Relaxed structures from a DFT study of the gas-phase oxidative addition Co(CH2CHCH2)(CO)2 + HCl → CoH(CH2CHCH2)Cl(CO)2

They can include metastable forms and fragments. Learned potentials proposed many of the starting structures.

A free molecule (5 C, 1 Cl, 1 Co, 6 H and 2 O atoms, singlet), relaxed in ωB97X-D3(BJ):
15
pbc="F F F"
Co 0.524 -0.196 -0.016
C -1.049 0.273 1.249
H -0.882 0.825 2.178
H -1.509 -0.713 1.339
C -1.134 0.997 0.044
H -0.937 2.074 0.059
C -1.105 0.317 -1.189
H -1.569 -0.666 -1.293
H -0.981 0.902 -2.104
C 1.61 -0.549 1.383
O 2.272 -0.781 2.272
C 1.544 -0.497 -1.475
O 2.163 -0.695 -2.402
Cl -0.078 -2.415 -0.04
H 1.131 1.126 -0.005
